Relaxed structures: P42/mnm MgF2(110) on P-1 In4Sn3O12(01-1)

4 cells of MgF2(110) on 1 of In4Sn3O12(01-1), with [001] along [100]; the film is strained by +2.1% and −2.5% in the plane and −0.3% along its normal. The learned potential PET-MAD placed the film on the substrate, for up to three pairs of terminations. DFT then relaxed up to 6 Å on each side of the interface, with the rest of the substrate held and the rest of the film rigid, and the same atoms of each slab alone.

The interface (96 F, 32 In, 48 Mg, 96 O and 24 Sn atoms), relaxed in r2SCAN+rVV10:
296
Lattice="6.1776 0 0 -3.0839 12.6525 0 0 0 56" pbc="T T F"
O -0.537 9.841 6.801
O -0.319 6.119 7.042
O 2.554 8.165 6.997
O 2.652 11.388 7.219
O -0.229 3.133 7.267
O 2.622 4.428 7.306
In -1.493 8.031 7.588
O 1.015 0.753 7.678
Sn 1.66 2.678 7.835
Sn 4.676 4.647 7.806
Sn -1.579 11.306 7.824
In 5.01 0.622 7.925
In 1.66 6.465 7.856
In 1.424 9.781 7.868
O 3.591 2.14 8.276
O 0.275 11.827 8.452
O 3.774 6.385 8.643
O 0.409 8.098 8.857
O -2.11 9.632 8.885
O 1.381 2.698 9.845
O 4.867 4.27 9.787
O 1.464 5.96 10.025
O 5.053 0.69 10.085
O 1.71 10.177 10.157
O -1.807 11.826 10.325
In 3.817 2.563 10.502
In 0.399 11.731 10.617
In 3.542 5.998 10.738
Sn 3.606 9.855 10.807
Sn 0.678 1.048 10.943
Sn 0.72 7.905 10.851
In 0.519 4.419 11.032
O 2.798 7.976 11.164
O -0.611 9.429 11.363
O -0.721 6.425 11.513
O 2.695 1.104 11.56
O 2.88 4.139 11.682
O -0.46 2.64 11.778
O 0.616 11.608 12.73
O 3.421 10.103 12.825
O 0.537 0.468 12.94
O 0.836 7.831 12.998
O 0.717 4.874 13.172
O 3.47 6.267 13.403
In -0.4 9.856 13.496
Sn 2.545 0.568 13.603
Sn -0.62 6.394 13.63
Sn 2.652 4.388 13.712
In 2.726 8.268 13.801
In -0.271 2.489 13.859
O 1.902 2.479 14.04
In 2.477 11.666 13.965
O 4.562 4.045 14.322
O 4.377 0.963 14.369
O -1.372 8.28 14.449
O -1.15 11.539 14.677
O 1.443 9.921 14.775
O -0.311 6.175 15.634
O 2.283 4.557 15.731
O -0.16 2.481 16.04
O 2.505 7.816 15.96
O 2.748 12.051 16.087
O 2.314 0.964 16.369
In 4.834 4.429 16.444
In 4.488 0.954 16.55
In -1.593 7.828 16.608
Sn -1.52 11.708 16.697
Sn 1.672 2.875 16.806
Sn 1.752 9.702 16.779
In 1.532 6.239 16.913
O -2.337 9.829 17.006
O 0.415 11.222 17.237
O 0.296 8.264 17.411
O 3.679 2.975 17.469
O 3.889 5.993 17.584
O 0.517 4.488 17.679
O 4.71 0.797 18.633
O -1.745 11.945 18.728
O 1.548 2.31 18.843
O 1.847 9.673 18.901
O 1.728 6.716 19.075
O -1.697 8.109 19.306
In 0.611 11.698 19.399
Sn 3.556 2.41 19.506
Sn 0.391 8.236 19.533
Sn 3.663 6.23 19.615
In -2.441 10.109 19.704
In 0.74 4.331 19.762
In 0.394 0.856 19.868
O 2.913 4.321 19.943
O -0.605 5.887 20.225
O 5.388 2.804 20.272
O -0.361 10.122 20.352
O 2.945 0.728 20.58
O 2.454 11.763 20.677
O 0.7 8.017 21.537
O 3.293 6.399 21.634
O 0.851 4.322 21.942
O 3.515 9.658 21.863
O 0.666 1.24 21.99
O 3.325 2.806 22.272
In -0.333 6.271 22.347
In -0.679 2.796 22.453
In -0.582 9.67 22.511
Sn 2.575 0.897 22.6
Sn 2.683 4.717 22.709
Sn 2.763 11.544 22.682
In 2.543 8.081 22.816
O -1.326 11.67 22.909
O 4.51 0.411 23.14
O 1.307 10.106 23.314
O 4.69 4.817 23.372
O -1.278 7.834 23.486
O 1.528 6.33 23.582
O -0.476 2.648 24.517
O 2.385 1.159 24.607
O 2.581 4.176 24.748
O 2.839 11.505 24.823
O 2.736 8.547 24.931
O -0.738 9.965 25.205
In 4.717 0.827 25.31
Sn 4.575 4.242 25.409
Sn -1.495 8.076 25.498
Sn 1.378 10.024 25.461
In -1.445 11.983 25.584
In 1.384 2.739 25.669
In 1.741 6.211 25.673
O 3.939 6.14 25.903
O 0.471 7.873 26.138
O 0.209 4.691 26.18
O 0.573 11.898 26.211
O 0.439 0.975 26.453
O 4.04 2.515 26.483
O 4.071 8.258 27.375
O 1.853 9.986 27.528
O 1.641 3.006 27.771
O 1.869 6.153 27.849
O -1.635 11.828 28.07
O 4.262 4.473 28.251
In 0.848 8.106 28.304
In 0.275 4.615 28.417
In 0.489 11.468 28.433
O 4.781 0.511 28.466
Sn 0.663 1.122 28.482
Sn 3.807 2.476 28.492
Sn 3.725 6.522 28.496
In -2.403 9.868 28.68
O -0.52 6.611 28.898
O -0.329 9.567 29.249
O -0.42 2.572 29.468
O 2.459 1.525 29.633
O 2.768 8.148 29.586
F 2.914 11.286 30.34
F 2.935 5.426 30.415
F -0.069 4.872 30.601
F -0.143 11.728 30.568
Mg 2.778 1.852 31.632
Mg -0.287 2.244 31.583
F 4.199 3.288 31.613
F -1.676 7.141 31.621
F 1.203 7.128 31.645
Mg 2.834 8.282 31.609
Mg -0.236 8.473 31.618
F 1.08 0.781 31.674
F 4.494 0.829 31.669
Mg 4.47 5.205 31.704
F -1.816 9.607 31.666
F 1.338 9.619 31.692
Mg -1.756 11.532 31.727
F 1.422 3.265 31.766
Mg 1.405 5.204 31.791
Mg 1.386 11.553 31.757
F -0.212 5.176 33.015
F 2.935 5.304 32.991
F 2.892 11.496 32.988
F -0.219 11.555 33.002
F 2.849 1.943 33.63
F -0.258 2.135 33.618
F 2.861 8.324 33.614
F -0.235 8.406 33.623
F 1.298 0.125 34.938
F 4.419 0.12 34.933
Mg 1.302 2.049 34.901
Mg 4.395 2.044 34.909
F 1.347 3.972 34.918
F 4.388 3.967 34.936
F 1.312 6.451 34.932
Mg -1.772 8.371 34.913
Mg 1.312 8.372 34.91
F -1.769 10.292 34.935
F 1.32 10.292 34.926
Mg -0.224 5.192 34.955
Mg 2.874 5.23 34.952
F 4.427 6.455 34.958
Mg -0.226 11.544 34.952
Mg 2.866 11.527 34.95
F -0.231 2.05 36.21
F 2.857 2.05 36.21
F -0.229 8.376 36.21
F 2.86 8.376 36.21
F -0.23 5.207 36.898
F 2.859 5.207 36.898
F -0.228 11.534 36.898
F 2.861 11.534 36.898
F 1.313 0.804 38.166
F 4.402 0.804 38.166
Mg -0.231 2.047 38.17
Mg 2.857 2.047 38.17
F 1.313 3.29 38.174
F 4.402 3.29 38.174
Mg 1.314 5.21 38.17
Mg 4.403 5.21 38.17
F 1.315 7.131 38.166
F 4.404 7.131 38.166
Mg -0.229 8.373 38.17
Mg 2.86 8.373 38.17
F -1.773 9.616 38.174
F 1.316 9.616 38.174
Mg -1.772 11.537 38.17
Mg 1.317 11.537 38.17
F -0.23 5.213 39.442
F 2.859 5.213 39.442
F -0.228 11.539 39.442
F 2.861 11.539 39.442
F -0.231 2.044 40.13
F 2.857 2.044 40.13
F -0.229 8.371 40.13
F 2.86 8.371 40.13
F 1.312 0.127 41.406
F 4.401 0.127 41.406
Mg 1.313 2.047 41.402
Mg 4.402 2.047 41.402
F 1.314 3.967 41.398
F 4.403 3.967 41.398
Mg -0.23 5.21 41.403
Mg 2.859 5.21 41.403
F 1.314 6.453 41.406
F 4.403 6.453 41.406
Mg -1.773 8.373 41.402
Mg 1.315 8.373 41.402
F -1.772 10.294 41.398
F 1.317 10.294 41.398
Mg -0.228 11.536 41.403
Mg 2.861 11.536 41.403
F -0.231 2.05 42.675
F 2.857 2.05 42.675
F -0.229 8.376 42.675
F 2.86 8.376 42.675
F -0.23 5.207 43.363
F 2.859 5.207 43.363
F -0.228 11.534 43.363
F 2.861 11.534 43.363
F 1.311 0.8 44.64
F 4.4 0.8 44.64
F 1.312 3.294 44.649
F 4.401 3.294 44.649
Mg 1.314 5.211 44.599
Mg 4.403 5.211 44.599
F 1.314 7.127 44.64
F 4.402 7.127 44.64
F -1.775 9.621 44.649
F 1.314 9.621 44.649
Mg -1.772 11.537 44.599
Mg 1.317 11.537 44.599
Mg -0.233 2.047 44.687
Mg 2.856 2.047 44.687
Mg -0.231 8.373 44.687
Mg 2.858 8.373 44.687
F -0.23 5.215 45.89
F 2.859 5.215 45.89
F -0.228 11.541 45.89
F 2.861 11.541 45.89
F -0.231 2.042 46.656
F 2.858 2.042 46.656
F -0.229 8.369 46.656
F 2.86 8.369 46.656
Mg -0.229 5.21 47.791
Mg 2.859 5.21 47.791
Mg -0.227 11.536 47.791
Mg 2.862 11.536 47.791
F 1.313 0.079 48.013
F 4.401 0.079 48.013
F 1.314 4.013 47.998
F 4.403 4.013 47.998
F 1.315 6.405 48.013
F 4.404 6.405 48.013
F -1.772 10.339 47.998
F 1.317 10.339 47.998
Mg 1.315 2.046 48.069
Mg 4.404 2.046 48.069
Mg -1.771 8.373 48.069
Mg 1.318 8.373 48.069
F -0.229 2.052 49.202
F 2.86 2.052 49.202
F -0.226 8.379 49.202
F 2.863 8.379 49.202

The strained slab of P42/mnm MgF2(110) alone (96 F and 48 Mg atoms), relaxed in r2SCAN+rVV10:
144
Lattice="6.1776 0 0 -3.0839 12.6525 0 0 0 32" pbc="T T F"
F -0.235 5.168 6.585
F 2.854 5.168 6.585
F -0.233 11.495 6.585
F 2.856 11.495 6.585
F 1.308 0.861 7.731
F 4.397 0.862 7.731
Mg 1.309 5.216 7.7
Mg 4.398 5.216 7.7
F 1.31 7.188 7.731
F 4.399 7.187 7.731
Mg -1.777 11.542 7.7
Mg 1.312 11.543 7.7
F 1.309 3.254 7.839
F 4.397 3.253 7.839
F -1.778 9.58 7.839
F 1.311 9.58 7.839
Mg -0.236 2.053 7.984
Mg 2.853 2.053 7.984
Mg -0.234 8.379 7.984
Mg 2.855 8.379 7.984
F -0.235 5.256 9.128
F 2.854 5.256 9.128
F -0.233 11.582 9.128
F 2.856 11.583 9.128
F -0.236 2.025 9.892
F 2.853 2.025 9.892
F -0.234 8.351 9.893
F 2.855 8.351 9.893
F 1.309 3.965 11.119
F 4.398 3.965 11.119
Mg -0.235 5.215 11.094
Mg 2.854 5.215 11.094
F -1.777 10.291 11.119
F 1.312 10.291 11.119
Mg -0.233 11.542 11.094
Mg 2.856 11.542 11.094
F 1.307 0.13 11.154
F 4.396 0.13 11.154
Mg 1.308 2.047 11.181
Mg 4.397 2.047 11.182
F 1.31 6.457 11.154
F 4.399 6.457 11.154
Mg -1.778 8.373 11.182
Mg 1.311 8.373 11.182
F -0.236 2.054 12.421
F 2.853 2.054 12.421
F -0.234 8.38 12.421
F 2.855 8.38 12.421
F -0.235 5.212 13.109
F 2.854 5.212 13.109
F -0.233 11.538 13.109
F 2.856 11.538 13.109
F 1.308 0.809 14.377
F 4.397 0.809 14.377
Mg -0.236 2.051 14.381
Mg 2.853 2.051 14.381
F 1.308 3.295 14.385
F 4.397 3.295 14.385
Mg 1.31 5.215 14.381
Mg 4.398 5.215 14.381
F 1.311 7.135 14.377
F 4.399 7.135 14.377
Mg -0.234 8.378 14.381
Mg 2.855 8.378 14.381
F -1.778 9.621 14.385
F 1.311 9.621 14.385
Mg -1.777 11.541 14.381
Mg 1.312 11.541 14.381
F -0.235 5.217 15.654
F 2.854 5.217 15.654
F -0.232 11.543 15.654
F 2.856 11.543 15.654
F -0.236 2.049 16.342
F 2.853 2.049 16.342
F -0.234 8.375 16.342
F 2.855 8.375 16.342
F 1.307 0.131 17.618
F 4.396 0.131 17.618
Mg 1.308 2.052 17.614
Mg 4.397 2.052 17.614
F 1.309 3.972 17.61
F 4.398 3.972 17.61
Mg -0.235 5.215 17.614
Mg 2.854 5.215 17.614
F 1.309 6.458 17.618
F 4.398 6.458 17.618
Mg -1.778 8.378 17.614
Mg 1.311 8.378 17.614
F -1.777 10.298 17.61
F 1.312 10.298 17.61
Mg -0.233 11.541 17.614
Mg 2.856 11.541 17.614
F -0.236 2.054 18.886
F 2.853 2.054 18.886
F -0.234 8.38 18.886
F 2.855 8.38 18.886
F -0.235 5.212 19.574
F 2.854 5.212 19.574
F -0.233 11.538 19.574
F 2.856 11.538 19.574
Mg 1.309 5.215 20.811
Mg 4.398 5.215 20.811
Mg -1.777 11.541 20.811
Mg 1.312 11.541 20.811
F 1.306 0.805 20.851
F 4.395 0.805 20.851
Mg -0.238 2.051 20.898
Mg 2.851 2.051 20.898
F 1.307 3.299 20.86
F 4.396 3.299 20.86
F 1.309 7.131 20.851
F 4.398 7.131 20.851
Mg -0.236 8.377 20.898
Mg 2.853 8.377 20.898
F -1.78 9.625 20.86
F 1.309 9.625 20.86
F -0.235 5.219 22.101
F 2.854 5.219 22.101
F -0.232 11.545 22.101
F 2.856 11.545 22.101
F -0.236 2.047 22.867
F 2.853 2.047 22.867
F -0.233 8.373 22.867
F 2.855 8.373 22.867
Mg -0.234 5.215 24.003
Mg 2.855 5.215 24.003
Mg -0.232 11.541 24.003
Mg 2.857 11.541 24.003
F 1.308 0.084 24.224
F 4.397 0.084 24.224
F 1.31 4.018 24.209
F 4.398 4.018 24.209
F 1.31 6.41 24.224
F 4.399 6.41 24.224
F -1.777 10.344 24.209
F 1.312 10.344 24.209
Mg 1.311 2.051 24.281
Mg 4.399 2.051 24.281
Mg -1.776 8.377 24.281
Mg 1.313 8.377 24.281
F -0.233 2.057 25.413
F 2.855 2.057 25.413
F -0.231 8.383 25.413
F 2.858 8.383 25.413

The interface (96 F, 32 In, 48 Mg, 96 O and 24 Sn atoms), relaxed in r2SCAN+rVV10:
296
Lattice="6.1776 0 0 -3.0839 12.6525 0 0 0 56" pbc="T T F"
O 1.531 2.589 6.819
O 4.722 4.396 6.842
O 4.942 0.688 7.051
O 1.516 6.141 7.101
O 1.77 10.111 7.178
O -1.668 11.743 7.285
In 3.746 2.611 7.525
In 0.521 11.776 7.642
Sn 0.649 1.051 7.822
In 0.521 4.355 7.786
In 3.568 5.914 7.821
Sn 3.651 9.95 7.864
Sn 0.87 7.894 7.96
O 2.971 8.017 8.113
O -0.567 9.37 8.108
O -0.71 6.542 8.532
O 2.708 1.037 8.588
O -0.469 2.642 8.73
O 2.76 4.134 8.724
O 0.648 11.524 9.728
O 0.536 0.423 9.874
O 3.533 10.114 9.871
O 0.865 7.939 10.02
O 0.671 4.87 10.161
O 3.451 6.263 10.376
In -0.366 9.849 10.521
Sn 2.537 0.562 10.581
Sn -0.624 6.369 10.617
Sn 2.596 4.374 10.722
In -0.29 2.516 10.812
In 2.767 8.273 10.83
In 2.489 11.691 10.974
O 1.863 2.454 11.052
O 4.521 4.035 11.329
O 4.378 0.945 11.356
O -1.347 8.265 11.45
O -1.13 11.54 11.683
O 1.496 9.928 11.78
O -0.311 6.175 12.635
O 2.283 4.557 12.732
O -0.16 2.481 13.04
O 2.505 7.816 12.96
O 2.748 12.051 13.088
O 2.314 0.964 13.37
In 4.834 4.429 13.445
In 4.488 0.954 13.551
In -1.593 7.828 13.608
Sn -1.52 11.708 13.698
Sn 1.672 2.875 13.807
Sn 1.752 9.702 13.78
In 1.532 6.239 13.914
O -2.337 9.829 14.007
O 0.415 11.222 14.238
O 0.296 8.264 14.412
O 3.679 2.975 14.47
O 3.889 5.993 14.584
O 0.517 4.488 14.68
O 4.71 0.797 15.634
O -1.745 11.945 15.729
O 1.548 2.31 15.844
O 1.847 9.673 15.902
O 1.728 6.716 16.075
O -1.697 8.109 16.307
In 0.611 11.698 16.399
Sn 3.556 2.41 16.507
Sn 0.391 8.236 16.534
Sn 3.663 6.23 16.615
In -2.441 10.109 16.705
In 0.74 4.331 16.762
In 0.394 0.856 16.869
O 2.913 4.321 16.944
O -0.605 5.887 17.226
O 5.388 2.804 17.273
O -0.361 10.122 17.353
O 2.945 0.728 17.581
O 2.454 11.763 17.678
O 0.7 8.017 18.538
O 3.293 6.399 18.635
O 0.851 4.322 18.943
O 3.515 9.658 18.863
O 0.666 1.24 18.991
O 3.325 2.806 19.273
In -0.333 6.271 19.348
In -0.679 2.796 19.454
In -0.582 9.67 19.511
Sn 2.575 0.897 19.601
Sn 2.683 4.717 19.71
Sn 2.763 11.544 19.683
In 2.543 8.081 19.817
O -1.326 11.67 19.909
O 4.51 0.411 20.141
O 1.307 10.106 20.315
O 4.69 4.817 20.373
O -1.278 7.834 20.487
O 1.528 6.33 20.583
O -0.456 2.639 21.536
O 2.349 1.134 21.632
O 2.559 4.152 21.746
O 2.858 11.515 21.804
O 2.739 8.558 21.978
O -0.686 9.951 22.21
In 4.706 0.887 22.302
Sn 4.567 4.252 22.41
Sn 1.402 10.078 22.436
Sn -1.504 8.072 22.518
In -1.43 11.951 22.608
In 1.75 6.173 22.665
In 1.405 2.698 22.771
O 3.924 6.162 22.846
O 0.406 7.729 23.129
O 0.221 4.646 23.176
O 0.65 11.964 23.256
O 3.956 2.57 23.484
O 0.371 0.952 23.581
O -1.87 8.258 24.527
O 1.661 9.854 24.467
O 1.683 3.075 24.848
O -1.647 11.482 24.762
O 1.845 6.169 24.869
O 4.277 4.655 25.28
In 0.659 8.059 25.28
In 0.323 4.592 25.396
In 0.411 11.479 25.413
Sn 3.608 2.715 25.481
Sn 0.718 0.821 25.555
Sn 3.668 6.595 25.628
O 2.786 0.826 25.704
In 3.527 9.947 25.68
O -0.554 2.438 26.079
O 2.262 12.195 26.112
O -0.547 6.565 26.223
O 2.575 8.191 26.471
O -0.28 9.587 26.469
O 3.052 2.883 27.353
O 0.838 4.658 27.559
O 0.871 0.718 27.686
O 3.453 10.438 27.771
O 3.614 6.326 27.942
O 0.365 11.595 28.113
In -0.092 2.717 28.241
Sn 2.369 12.044 28.213
Sn -0.547 5.997 28.312
In 2.729 1.096 28.515
O 0.631 7.559 28.455
Sn -0.068 9.581 28.496
In 2.862 8.36 28.579
In 2.742 4.438 28.657
O 4.761 1.204 28.849
O 4.868 4.222 29.096
O 1.69 2.782 29.578
O -1.53 8.935 29.625
O 1.6 9.603 29.639
F 1.994 5.838 30.323
F 2.115 12.039 30.436
F -1.109 12.53 30.357
F -1.095 6.309 30.457
F 3.522 1.656 31.529
F 0.255 1.634 31.634
Mg 1.855 2.83 31.57
F 3.441 4.116 31.601
F 3.259 7.949 31.631
Mg -1.255 9.092 31.618
Mg 1.833 9.366 31.623
Mg 0.435 12.368 31.636
Mg 4.984 2.935 31.69
F 0.327 4.145 31.664
Mg 0.426 6.079 31.704
Mg 3.479 6.052 31.697
F 0.409 7.987 31.738
F 0.186 10.479 31.731
Mg -2.627 12.354 31.715
F 3.511 10.438 31.827
F 1.938 5.992 32.947
F 1.925 12.385 32.939
F -1.11 12.502 32.945
F -1.175 6.038 32.951
F 1.906 2.854 33.58
F 4.975 2.891 33.631
F -1.205 9.103 33.626
F 1.884 9.25 33.627
F 0.356 0.958 34.908
F 3.464 0.961 34.932
Mg 0.359 2.875 34.898
Mg 3.438 2.876 34.908
F 0.36 4.794 34.898
F 3.451 4.795 34.907
Mg -1.185 6.049 34.918
Mg 1.906 6.035 34.917
F 0.372 7.271 34.909
F 3.436 7.276 34.911
Mg 0.348 9.198 34.886
Mg 3.438 9.205 34.886
F -2.704 11.133 34.883
F 0.351 11.126 34.895
Mg -1.17 12.381 34.91
Mg 1.91 12.353 34.908
F 1.9 2.881 36.185
F 4.989 2.881 36.185
F -1.186 9.207 36.185
F 1.902 9.207 36.185
F -1.188 6.038 36.873
F 1.901 6.038 36.873
F -1.185 12.365 36.873
F 1.903 12.365 36.873
F 0.355 1.635 38.141
F 3.444 1.635 38.141
Mg 1.9 2.878 38.145
Mg 4.989 2.878 38.145
F 0.355 4.121 38.149
F 3.444 4.121 38.149
Mg 0.357 6.041 38.145
Mg 3.446 6.041 38.145
F 0.358 7.961 38.141
F 3.447 7.961 38.141
Mg -1.187 9.204 38.145
Mg 1.902 9.204 38.145
F 0.358 10.447 38.149
F 3.447 10.447 38.149
Mg -2.73 12.367 38.145
Mg 0.359 12.367 38.145
F -1.188 6.044 39.417
F 1.901 6.044 39.417
F -1.185 12.37 39.417
F 1.904 12.37 39.417
F 1.9 2.875 40.105
F 4.989 2.875 40.105
F -1.187 9.201 40.105
F 1.902 9.201 40.105
F 0.354 0.958 41.381
F 3.443 0.958 41.381
Mg 0.355 2.878 41.377
Mg 3.444 2.878 41.377
F 0.357 4.798 41.373
F 3.445 4.798 41.373
Mg -1.188 6.041 41.378
Mg 1.901 6.041 41.378
F 0.357 7.284 41.381
F 3.446 7.284 41.381
Mg 0.358 9.204 41.377
Mg 3.447 9.204 41.377
F 0.359 11.125 41.373
F 3.448 11.125 41.373
Mg -1.185 12.367 41.378
Mg 1.903 12.367 41.378
F 1.9 2.881 42.65
F 4.989 2.881 42.65
F -1.186 9.207 42.65
F 1.902 9.207 42.65
F -1.188 6.038 43.338
F 1.901 6.038 43.338
F -1.185 12.365 43.338
F 1.903 12.365 43.338
F 0.354 1.631 44.615
F 3.443 1.631 44.615
F 0.354 4.125 44.624
F 3.443 4.125 44.624
Mg 0.356 6.042 44.574
Mg 3.445 6.042 44.574
F 0.356 7.958 44.615
F 3.445 7.958 44.615
F 0.357 10.452 44.624
F 3.445 10.452 44.624
Mg -2.73 12.368 44.574
Mg 0.359 12.368 44.574
Mg 1.898 2.878 44.662
Mg 4.987 2.878 44.662
Mg -1.188 9.204 44.662
Mg 1.901 9.204 44.662
F -1.188 6.045 45.865
F 1.901 6.045 45.865
F -1.185 12.372 45.865
F 1.904 12.372 45.865
F 1.9 2.873 46.631
F 4.989 2.873 46.631
F -1.186 9.2 46.631
F 1.903 9.2 46.631
Mg -1.187 6.041 47.767
Mg 1.902 6.041 47.767
Mg -1.185 12.367 47.767
Mg 1.904 12.367 47.767
F 0.355 0.91 47.988
F 3.444 0.91 47.988
Mg 0.358 2.877 48.044
Mg 3.447 2.877 48.044
F 0.357 4.844 47.972
F 3.446 4.844 47.972
F 0.357 7.237 47.988
F 3.446 7.237 47.988
Mg 0.36 9.204 48.044
Mg 3.449 9.204 48.044
F 0.359 11.17 47.972
F 3.448 11.17 47.972
F 1.903 2.883 49.177
F 4.992 2.883 49.177
F -1.184 9.209 49.177
F 1.905 9.209 49.177
